Relaxed surfaces of Ag2Pt (P63/mmc)

Miller indices refer to the conventional cell with roughly a = 2.8 Å, c = 14.2 Å. A slab's termination, or an adsorbate's site, needn't be the most stable one. Unless it was free, the lattice is the bulk crystal's, which may come from another functional.

A (0001) slab (4 Ag and 2 Pt atoms), relaxed in r2SCAN:
6
Lattice="2.815 0 0 -1.4075 2.4378 0 0 0 26.2947" pbc="T T F"
Ag 1.407 0.813 7.202
Pt 0 0 9.582
Ag 1.407 0.813 11.944
Ag 0 1.625 14.351
Pt 0 0 16.713
Ag 0 1.625 19.092

A (10-13) slab (20 Ag and 10 Pt atoms), relaxed in r2SCAN:
30
Lattice="2.815 0 0 1.4075 16.0481 0 0 0 24.1648" pbc="T T F"
Ag 1.407 12.025 7.421
Ag 2.815 6.739 7.461
Pt 2.815 9.54 7.451
Ag 2.815 14.585 7.732
Ag 2.815 3.766 7.79
Pt 2.815 0.868 8.483
Pt 1.407 8.39 9.456
Ag 1.407 5.547 9.609
Ag 2.815 10.977 9.774
Ag 1.407 2.724 10.043
Ag 1.407 13.471 9.972
Pt 2.815 15.874 10.555
Pt 2.815 7.278 11.522
Ag 2.815 4.436 11.868
Ag 1.407 9.763 11.948
Ag 2.815 12.334 12.217
Ag 2.815 1.613 12.297
Pt 1.407 14.819 12.643
Pt 1.407 6.223 13.609
Ag 1.407 3.325 14.122
Ag 2.815 8.627 14.192
Ag 1.407 11.12 14.391
Ag 1.407 0.503 14.556
Pt 2.815 13.707 14.709
Pt 2.815 5.182 15.682
Ag 2.815 2.283 16.375
Ag 1.407 7.512 16.433
Ag 2.815 10.073 16.744
Pt 1.407 12.558 16.714
Ag 1.407 15.358 16.704

A (10-10) slab (20 Ag and 10 Pt atoms), relaxed in r2SCAN:
30
Lattice="2.815 0 0 0 14.2847 0 0 0 26.5892" pbc="T T F"
Pt 0 3.571 7.764
Ag 1.407 1.143 7.866
Ag 1.407 6 7.866
Ag 0 8.432 8.624
Ag 0 12.995 8.624
Pt 1.407 10.714 9.597
Pt 1.407 3.571 10.029
Ag 0 1.133 10.357
Ag 0 6.009 10.357
Ag 1.407 8.342 11.187
Ag 1.407 13.085 11.187
Pt 0 10.714 11.956
Pt 0 3.571 12.303
Ag 1.407 1.168 12.879
Ag 1.407 5.975 12.879
Ag 0 8.31 13.711
Ag 0 13.117 13.711
Pt 1.407 10.714 14.286
Pt 1.407 3.571 14.633
Ag 0 1.199 15.402
Ag 0 5.943 15.402
Ag 1.407 8.276 16.232
Ag 1.407 13.151 16.232
Pt 0 10.714 16.56
Pt 0 3.571 16.992
Ag 1.407 1.29 17.965
Ag 1.407 5.853 17.965
Ag 0 8.285 18.723
Ag 0 13.142 18.723
Pt 1.407 10.714 18.825

A (10-11) slab (20 Ag and 10 Pt atoms), relaxed in r2SCAN:
30
Lattice="2.815 0 0 1.4075 14.4912 0 0 0 25.2139" pbc="T T F"
Ag 1.407 8.584 7.146
Ag 1.407 1.016 7.408
Pt 2.815 3.428 7.681
Ag 1.407 13.009 7.799
Ag 1.407 5.82 8.062
Pt 2.815 10.631 8.45
Ag 2.815 7.928 9.502
Ag 2.815 0.592 9.882
Pt 1.407 3.049 9.907
Ag 2.815 12.649 10.366
Ag 2.815 5.36 10.683
Pt 1.407 10.153 10.756
Ag 1.407 7.505 11.991
Pt 2.815 2.688 12.159
Ag 1.407 0.206 12.372
Ag 1.407 12.234 12.842
Pt 2.815 9.753 13.054
Ag 1.407 4.936 13.223
Pt 1.407 2.288 14.458
Ag 2.815 7.081 14.531
Ag 1.407 14.283 14.848
Pt 1.407 9.392 15.306
Ag 2.815 11.848 15.332
Ag 2.815 4.513 15.712
Pt 2.815 1.81 16.764
Ag 1.407 6.621 17.152
Ag 2.815 13.923 17.414
Pt 2.815 9.013 17.533
Ag 1.407 11.425 17.806
Ag 1.407 3.856 18.068

A (10-14) slab (24 Ag and 12 Pt atoms), relaxed in r2SCAN:
36
Lattice="2.815 0 0 0 17.2957 0 0 0 25.8043" pbc="T T F"
Ag 1.407 0.809 7.127
Ag 0 5.843 7.752
Ag 0 8.768 7.774
Pt 0 11.521 8.108
Pt 0 2.955 8.173
Ag 1.407 13.964 8.328
Ag 0 16.41 8.921
Ag 1.407 7.382 9.8
Ag 1.407 4.575 9.905
Pt 1.407 1.456 9.97
Pt 1.407 10.175 9.989
Ag 0 12.695 10.581
Ag 1.407 15.13 11.076
Pt 0 0.154 11.895
Ag 0 3.092 11.87
Ag 0 6.011 11.914
Pt 0 8.836 11.933
Ag 1.407 11.241 12.619
Ag 0 13.729 13.185
Ag 1.407 1.663 13.89
Ag 1.407 4.583 13.934
Pt 1.407 7.52 13.909
Pt 1.407 16.134 13.871
Ag 0 9.84 14.728
Ag 1.407 12.275 15.224
Pt 0 6.218 15.834
Pt 0 14.795 15.815
Ag 0 3.099 15.9
Ag 0 0.293 16.005
Ag 1.407 8.56 16.884
Ag 0 11.006 17.476
Pt 1.407 4.719 17.631
Pt 1.407 13.449 17.697
Ag 1.407 16.202 18.03
Ag 1.407 1.832 18.052
Ag 0 6.866 18.677

A (20-23) slab (36 Ag and 18 Pt atoms), relaxed in r2SCAN:
54
Lattice="2.815 0 0 1.4075 29.4906 0 0 0 24.4371" pbc="T T F"
Ag 1.407 0.96 7.222
Ag 1.407 20.431 7.434
Ag 1.407 27.901 7.416
Ag 1.407 8.607 7.521
Pt 2.815 3.363 7.638
Pt 2.815 25.487 7.933
Ag 1.407 5.726 8.192
Ag 2.815 15.445 8.414
Ag 1.407 12.911 8.614
Ag 2.815 22.732 8.552
Pt 1.407 17.86 8.686
Pt 2.815 10.492 9.048
Ag 2.815 0.324 9.642
Pt 1.407 2.776 9.818
Ag 2.815 7.702 9.793
Ag 2.815 20.035 9.814
Ag 2.815 27.353 9.947
Pt 1.407 24.783 10.128
Ag 2.815 5.019 10.766
Ag 1.407 14.799 10.843
Pt 2.815 17.281 10.911
Ag 2.815 12.315 11.148
Ag 1.407 22.105 11.14
Pt 1.407 9.797 11.293
Pt 2.815 2.238 12.04
Ag 2.815 29.24 12.089
Ag 1.407 7.05 12.21
Ag 1.407 19.417 12.227
Ag 1.407 26.719 12.348
Pt 2.815 24.23 12.398
Pt 1.407 16.671 13.144
Ag 1.407 4.362 13.297
Ag 2.815 14.153 13.289
Pt 2.815 9.187 13.527
Ag 1.407 11.669 13.594
Ag 2.815 21.449 13.671
Pt 1.407 1.685 14.309
Ag 1.407 28.605 14.491
Ag 2.815 6.433 14.623
Ag 2.815 18.766 14.645
Pt 1.407 23.692 14.619
Ag 2.815 26.144 14.795
Pt 2.815 15.976 15.389
Pt 1.407 8.608 15.751
Ag 1.407 13.556 15.823
Ag 2.815 3.735 15.885
Ag 2.815 11.023 16.024
Ag 1.407 20.742 16.245
Pt 2.815 0.981 16.504
Pt 2.815 23.105 16.799
Ag 1.407 17.861 16.916
Ag 1.407 6.037 17.003
Ag 2.815 28.058 17.022
Ag 1.407 25.508 17.215

A (10-12) slab (20 Ag and 10 Pt atoms), relaxed in r2SCAN with the first 11 atoms held:
30
Lattice="2.815 0 0 0 15.0939 0 0 0 25.1667" pbc="T T F"
Ag 0 3.004 11.045
Pt 0 0.23 11.816
Pt 1.407 7.777 11.816
Ag 0 10.288 11.814
Ag 1.407 12.812 11.817
Ag 1.407 5.003 12.586
Ag 1.407 2.216 13.352
Pt 0 6.989 14.123
Ag 1.407 9.501 14.121
Ag 0 12.025 14.124
Pt 1.407 14.536 14.123
Ag 0 11.799 7.023
Ag 1.407 14.328 6.977
Pt 1.407 9.371 7.439
Pt 0 1.602 7.502
Ag 1.407 6.636 7.872
Ag 1.407 3.835 8.469
Ag 0 13.605 9.385
Ag 1.407 11.147 9.51
Pt 0 8.536 9.602
Pt 1.407 0.964 9.661
Ag 0 5.735 10.18
Ag 0 4.171 14.944
Ag 0 1.441 15.722
Pt 1.407 6.203 16.289
Pt 0 13.715 16.334
Ag 0 8.669 16.545
Ag 1.407 11.225 16.549
Ag 1.407 3.447 17.316
Ag 1.407 0.47 17.939

A (10-12) slab (20 Ag and 10 Pt atoms), relaxed in r2SCAN:
30
Lattice="2.815 0 0 0 15.0939 0 0 0 25.1696" pbc="T T F"
Ag 1.407 5.181 7.192
Ag 0 0.099 7.782
Ag 1.407 12.644 7.804
Pt 0 10.2 8.149
Pt 1.407 2.483 8.274
Ag 0 7.417 8.45
Ag 0 4.593 9.516
Ag 1.407 14.402 10.16
Pt 1.407 9.328 10.281
Ag 0 11.918 10.284
Pt 0 1.749 10.456
Ag 1.407 6.601 10.931
Ag 1.407 3.801 11.858
Pt 0 8.568 12.504
Ag 1.407 11.063 12.619
Ag 0 13.612 12.551
Pt 1.407 1.013 12.665
Ag 0 5.781 13.312
Ag 0 2.98 14.239
Pt 1.407 7.833 14.713
Pt 0 0.253 14.888
Ag 1.407 12.757 14.886
Ag 0 10.273 15.01
Ag 1.407 4.988 15.654
Ag 1.407 2.164 16.719
Pt 0 7.099 16.896
Pt 1.407 14.475 17.021
Ag 1.407 9.482 17.387
Ag 0 12.031 17.365
Ag 0 4.401 17.978

A (10-14) slab (24 Ag and 12 Pt atoms), relaxed in r2SCAN:
36
Lattice="2.815 0 0 0 17.2957 0 0 0 26.4806" pbc="T T F"
Ag 0 6.186 7.166
Pt 0 8.915 7.488
Ag 1.407 11.35 7.74
Ag 0 13.809 8.357
Ag 1.407 4.534 8.989
Ag 1.407 1.598 9.057
Pt 1.407 7.449 9.318
Pt 1.407 15.978 9.445
Ag 0 10.004 9.961
Ag 1.407 12.436 10.46
Ag 0 3.204 11.057
Ag 0 0.345 11.196
Pt 0 6.051 11.19
Pt 0 14.7 11.39
Ag 1.407 8.517 11.927
Ag 0 11.041 12.559
Pt 1.407 4.694 13.133
Ag 1.407 1.83 13.178
Pt 1.407 13.404 13.348
Ag 1.407 16.268 13.302
Ag 0 7.057 13.922
Ag 1.407 9.581 14.554
Pt 0 3.398 15.091
Ag 0 0.457 15.284
Pt 0 12.046 15.29
Ag 0 14.894 15.423
Ag 1.407 5.662 16.021
Ag 0 8.094 16.519
Pt 1.407 2.12 17.036
Pt 1.407 10.649 17.162
Ag 1.407 16.5 17.424
Ag 1.407 13.564 17.492
Ag 0 4.289 18.124
Ag 1.407 6.748 18.741
Pt 0 9.183 18.992
Ag 0 11.912 19.314

A (20-21) slab (36 Ag and 18 Pt atoms), relaxed in r2SCAN with the first 22 atoms held:
54
Lattice="2.815 0 0 1.4075 28.6732 0 0 0 25.9378" pbc="T T F"
Pt 1.407 17.584 10.844
Ag 2.815 27.137 10.843
Ag 2.815 15.147 11.451
Pt 1.407 24.7 11.451
Ag 1.407 7.962 11.654
Ag 2.815 19.882 11.855
Pt 2.815 3.144 12.058
Ag 1.407 12.697 12.058
Ag 1.407 0.707 12.666
Pt 2.815 10.26 12.665
Ag 1.407 22.195 12.868
Ag 1.407 5.442 13.07
Pt 2.815 17.377 13.273
Ag 1.407 26.93 13.272
Ag 1.407 14.94 13.88
Pt 2.815 24.493 13.88
Ag 2.815 7.754 14.083
Ag 1.407 19.675 14.284
Pt 1.407 2.936 14.487
Ag 2.815 12.49 14.487
Ag 2.815 0.5 15.095
Pt 1.407 10.053 15.094
Ag 1.407 1.113 7.633
Pt 2.815 3.561 7.562
Ag 1.407 5.957 8.048
Ag 1.407 22.814 7.981
Ag 1.407 27.297 8.261
Pt 2.815 17.702 8.616
Ag 1.407 15.268 8.91
Ag 2.815 8.298 9.098
Ag 1.407 20.099 9.14
Pt 2.815 24.962 9.118
Ag 2.815 12.804 9.514
Pt 1.407 3.343 9.806
Ag 2.815 0.869 10.131
Pt 1.407 10.459 10.319
Ag 2.815 22.337 10.376
Ag 2.815 5.725 10.543
Ag 2.815 21.912 15.395
Ag 2.815 5.3 15.562
Pt 1.407 17.178 15.619
Ag 2.815 26.768 15.806
Pt 1.407 24.294 16.132
Ag 2.815 14.833 16.424
Pt 2.815 2.675 16.82
Ag 1.407 7.538 16.798
Ag 2.815 19.339 16.84
Ag 1.407 12.369 17.028
Pt 2.815 9.935 17.322
Ag 1.407 0.34 17.677
Ag 1.407 21.68 17.889
Ag 1.407 4.823 17.957
Ag 1.407 26.524 18.304
Pt 2.815 24.075 18.376

A (10-15) slab (24 Ag and 12 Pt atoms), relaxed in r2SCAN:
36
Lattice="2.815 0 0 1.4075 18.7784 0 0 0 25.2117" pbc="T T F"
Ag 2.815 5.45 7.165
Ag 1.407 14.68 7.467
Pt 2.815 8.119 7.766
Ag 1.407 10.497 8.248
Ag 1.407 0.783 8.621
Ag 1.407 3.662 8.85
Pt 2.815 16.688 8.752
Ag 2.815 12.833 9.102
Pt 1.407 6.498 9.448
Ag 2.815 8.966 10.35
Pt 1.407 15.008 10.383
Ag 1.407 18.115 10.657
Ag 2.815 2.156 10.797
Ag 1.407 11.339 11.112
Pt 2.815 4.946 11.193
Ag 1.407 7.27 12.169
Pt 2.815 13.542 12.204
Ag 2.815 16.4 12.429
Ag 1.407 0.585 12.783
Pt 1.407 3.443 13.008
Ag 2.815 9.715 13.042
Pt 1.407 12.039 14.018
Ag 2.815 5.647 14.1
Ag 1.407 14.829 14.415
Ag 1.407 17.648 14.555
Pt 2.815 1.977 14.829
Ag 1.407 8.02 14.862
Pt 2.815 10.488 15.764
Ag 1.407 4.153 16.109
Ag 2.815 13.323 16.362
Pt 1.407 0.297 16.46
Ag 2.815 16.202 16.591
Ag 2.815 6.489 16.964
Pt 1.407 8.867 17.446
Ag 2.815 2.305 17.744
Ag 1.407 11.536 18.046

A (10-15) slab (24 Ag and 12 Pt atoms), relaxed in r2SCAN:
36
Lattice="2.815 0 0 1.4075 18.7784 0 0 0 26.448" pbc="T T F"
Ag 1.407 0.737 7.205
Ag 2.816 5.634 8.364
Pt 2.814 2.763 8.474
Ag 2.815 8.511 8.684
Ag 1.407 17.669 8.85
Pt 2.81 11.201 9.292
Ag 1.405 13.597 9.765
Pt 1.407 1.072 10.092
Ag 1.407 4.159 10.393
Ag 1.408 6.943 10.574
Ag 2.814 15.95 10.622
Pt 1.404 9.681 11.044
Pt 1.407 18.21 11.763
Ag 2.815 12.074 11.887
Ag 2.815 2.439 12.142
Ag 2.815 5.385 12.543
Ag 1.408 14.441 12.614
Pt 2.814 8.185 12.86
Pt 2.816 16.712 13.588
Ag 1.407 10.457 13.834
Ag 1.407 0.734 13.905
Ag 1.408 3.681 14.306
Ag 2.815 12.823 14.561
Pt 1.408 6.687 14.685
Pt 1.411 15.217 15.404
Ag 2.816 8.947 15.826
Ag 1.407 17.955 15.874
Ag 2.815 1.96 16.055
Pt 2.815 5.047 16.356
Ag 1.41 11.301 16.683
Pt 2.82 13.697 17.156
Ag 1.408 7.228 17.598
Ag 2.815 16.387 17.764
Pt 1.408 3.356 17.974
Ag 1.406 0.485 18.084
Ag 2.816 5.382 19.243
